Relaxed structures from a DFT study of CH2CC adsorbed on Si-terminated Mo5Si3(110)

They can include metastable forms and reference structures, such as a clean host or a free molecule. Learned potentials proposed many of the starting structures, and made any amorphous part.

A slab (C3H2Mo30Si24), relaxed in rev-vdW-DF2 with the first 21 atoms held:
59
Lattice="10.0396 0 0 -0.743 10.012 0 0 0 22.5" pbc="T T F"
Si 9.141 0.834 6
Si 7.344 2.503 6
Si 5.547 4.172 6
Si 3.75 5.84 6
Si 1.953 7.509 6
Si 0.156 9.178 6
Mo 6.842 0.161 7.01
Mo 1.4 1.508 7.01
Mo 3.248 3.498 7.01
Mo 7.846 4.845 7.01
Mo -0.346 6.835 7.01
Mo 4.251 8.183 7.01
Si 4.121 0.834 7.129
Si 0.527 4.172 7.129
Si 6.973 7.509 7.129
Mo 8.93 2.409 8.058
Mo 5.758 2.597 8.058
Mo 5.335 5.746 8.058
Mo 2.164 5.935 8.058
Mo 1.741 9.083 8.058
Mo 8.61 9.272 8.058
Mo 5 0.016 9.447
Si 0.759 0.844 9.378
Si 7.465 0.854 9.366
Mo 3.23 1.662 9.394
Mo 1.403 3.36 9.429
Si 3.886 4.166 9.381
Si 7.212 4.158 9.394
Mo -0.358 4.991 9.428
Mo 7.853 6.686 9.42
Si 0.289 7.509 9.38
Si 3.637 7.514 9.395
Mo 6.088 8.341 9.458
Mo 5.336 5.783 10.733
Mo 2.17 5.932 10.723
Mo 1.779 9.092 10.747
Mo 8.593 9.257 10.731
Mo 8.925 2.411 10.767
Mo 5.739 2.567 10.799
Mo 1.407 1.513 11.715
Mo 3.228 3.515 11.729
Mo -0.358 6.801 11.727
Mo 6.912 0.125 11.758
Si 4.016 0.938 11.751
Si 0.527 4.168 11.84
Mo 7.856 4.849 11.751
Si 7.024 7.445 11.812
Mo 4.255 8.197 11.897
Si 5.547 4.243 12.738
Si 0.163 9.153 12.742
Si 9.21 0.814 12.776
Si 3.739 5.834 12.791
Si 1.918 7.495 12.77
Si 7.307 2.529 12.881
C 4.883 9.448 13.445
C 6.246 0.421 13.968
C 6.693 1.677 14.557
H 5.891 2.221 15.082
H 7.555 1.552 15.233

A slab (C3H2Mo30Si24), relaxed in rev-vdW-DF2 with the first 21 atoms held:
59
Lattice="10.0396 0 0 -0.743 10.012 0 0 0 22.5" pbc="T T F"
Si 9.141 0.834 6
Si 7.344 2.503 6
Si 5.547 4.172 6
Si 3.75 5.84 6
Si 1.953 7.509 6
Si 0.156 9.178 6
Mo 6.842 0.161 7.01
Mo 1.4 1.508 7.01
Mo 3.248 3.498 7.01
Mo 7.846 4.845 7.01
Mo -0.346 6.835 7.01
Mo 4.251 8.183 7.01
Si 4.121 0.834 7.129
Si 0.527 4.172 7.129
Si 6.973 7.509 7.129
Mo 8.93 2.409 8.058
Mo 5.758 2.597 8.058
Mo 5.335 5.746 8.058
Mo 2.164 5.935 8.058
Mo 1.741 9.083 8.058
Mo 8.61 9.272 8.058
Mo 5.005 0.018 9.425
Si 0.768 0.835 9.379
Si 7.477 0.835 9.381
Mo 3.241 1.655 9.425
Mo 1.418 3.352 9.402
Si 3.873 4.181 9.381
Si 7.229 4.181 9.38
Si 0.269 7.497 9.395
Si 3.627 7.502 9.379
Mo 6.089 8.337 9.402
Mo -0.358 4.995 9.479
Mo 7.858 6.688 9.479
Mo 5.763 2.602 10.705
Mo 1.748 9.09 10.7
Mo 8.933 2.426 10.751
Mo 5.354 5.751 10.75
Mo 2.137 5.945 10.768
Mo 8.62 9.245 10.767
Mo 6.834 0.175 11.729
Mo 1.42 1.513 11.72
Mo 3.263 3.491 11.729
Mo 4.255 8.203 11.72
Si 4.128 0.842 11.837
Si 0.627 4.076 11.77
Si 6.869 7.602 11.77
Mo 7.837 4.837 11.897
Mo -0.28 6.907 11.935
Si 9.137 0.839 12.764
Si 7.326 2.47 12.783
Si 5.515 4.151 12.782
Si 3.757 5.837 12.763
Si 2.028 7.568 12.797
Si 0.21 9.257 12.794
C 8.649 5.734 13.404
C 9.395 6.541 14.165
C -0.289 6.929 15.398
H 0.446 7.713 15.578
H 9.293 6.45 16.268

A slab (C3H2Mo30Si24), relaxed in rev-vdW-DF2 with the first 21 atoms held:
59
Lattice="10.0396 0 0 -0.743 10.012 0 0 0 22.5" pbc="T T F"
Si 9.141 0.834 6
Si 7.344 2.503 6
Si 5.547 4.172 6
Si 3.75 5.84 6
Si 1.953 7.509 6
Si 0.156 9.178 6
Mo 6.842 0.161 7.01
Mo 1.4 1.508 7.01
Mo 3.248 3.498 7.01
Mo 7.846 4.845 7.01
Mo -0.346 6.835 7.01
Mo 4.251 8.183 7.01
Si 4.121 0.834 7.129
Si 0.527 4.172 7.129
Si 6.973 7.509 7.129
Mo 8.93 2.409 8.058
Mo 5.758 2.597 8.058
Mo 5.335 5.746 8.058
Mo 2.164 5.935 8.058
Mo 1.741 9.083 8.058
Mo 8.61 9.272 8.058
Mo 5.011 0.011 9.419
Si 0.786 0.823 9.377
Si 7.472 0.837 9.38
Mo 3.244 1.647 9.421
Mo 1.414 3.342 9.418
Si 3.883 4.156 9.369
Si 7.238 4.189 9.419
Si 0.269 7.493 9.403
Si 3.627 7.51 9.377
Mo 6.096 8.326 9.415
Mo -0.344 4.978 9.522
Mo 7.864 6.679 9.453
Mo 8.937 2.457 10.711
Mo 5.775 2.597 10.717
Mo 5.32 5.753 10.726
Mo 2.139 5.916 10.701
Mo 1.738 9.068 10.72
Mo 8.597 9.279 10.733
Mo 6.829 0.133 11.722
Mo 1.416 1.487 11.731
Mo 3.243 3.472 11.718
Mo 4.275 8.195 11.725
Si 4.125 0.827 11.819
Si 6.957 7.53 11.776
Si 0.698 4.015 11.934
Mo -0.351 6.894 11.906
Mo 7.713 4.84 11.98
Si 9.144 0.865 12.727
Si 3.721 5.843 12.718
Si 1.995 7.512 12.748
Si 7.336 2.443 12.774
Si 5.443 4.116 12.782
Si 0.16 9.219 12.793
C -0.33 4.987 13.031
C 8.868 5.862 13.621
C 7.65 5.707 14.285
H 7.005 6.571 14.455
H 7.527 4.87 14.98

A slab (C3H2Mo30Si24), relaxed in rev-vdW-DF2 with the first 21 atoms held:
59
Lattice="10.0396 0 0 -0.743 10.012 0 0 0 22.5" pbc="T T F"
Si 9.141 0.834 6
Si 7.344 2.503 6
Si 5.547 4.172 6
Si 3.75 5.84 6
Si 1.953 7.509 6
Si 0.156 9.178 6
Mo 6.842 0.161 7.01
Mo 1.4 1.508 7.01
Mo 3.248 3.498 7.01
Mo 7.846 4.845 7.01
Mo -0.346 6.835 7.01
Mo 4.251 8.183 7.01
Si 4.121 0.834 7.129
Si 0.527 4.172 7.129
Si 6.973 7.509 7.129
Mo 8.93 2.409 8.058
Mo 5.758 2.597 8.058
Mo 5.335 5.746 8.058
Mo 2.164 5.935 8.058
Mo 1.741 9.083 8.058
Mo 8.61 9.272 8.058
Mo 4.995 0.026 9.439
Si 0.787 0.833 9.382
Si 7.464 0.834 9.374
Si 3.864 4.164 9.386
Si 7.214 4.178 9.372
Mo -0.37 5.003 9.418
Mo 7.85 6.7 9.423
Si 0.275 7.513 9.38
Si 3.623 7.512 9.378
Mo 6.082 8.333 9.427
Mo 3.229 1.667 9.457
Mo 1.393 3.367 9.491
Mo 8.948 2.437 10.707
Mo 5.744 2.603 10.732
Mo 5.344 5.75 10.706
Mo 2.138 5.908 10.721
Mo 1.746 9.098 10.727
Mo 8.599 9.272 10.715
Mo 6.822 0.154 11.723
Mo 7.852 4.868 11.721
Mo -0.358 6.853 11.74
Mo 4.255 8.21 11.73
Si 4.108 0.853 11.839
Mo 1.357 1.501 11.811
Si 6.971 7.515 11.83
Mo 3.329 3.545 11.852
Si 0.434 4.258 11.928
Si 9.098 0.828 12.742
Si 7.366 2.499 12.729
Si 3.776 5.898 12.734
Si 1.95 7.497 12.736
Si 5.615 4.2 12.797
Si 0.146 9.171 12.783
C 1.477 3.155 13.084
C 2.427 3.549 13.969
C 2.81 3.783 15.226
H 3.809 4.135 15.479
H 2.118 3.584 16.05
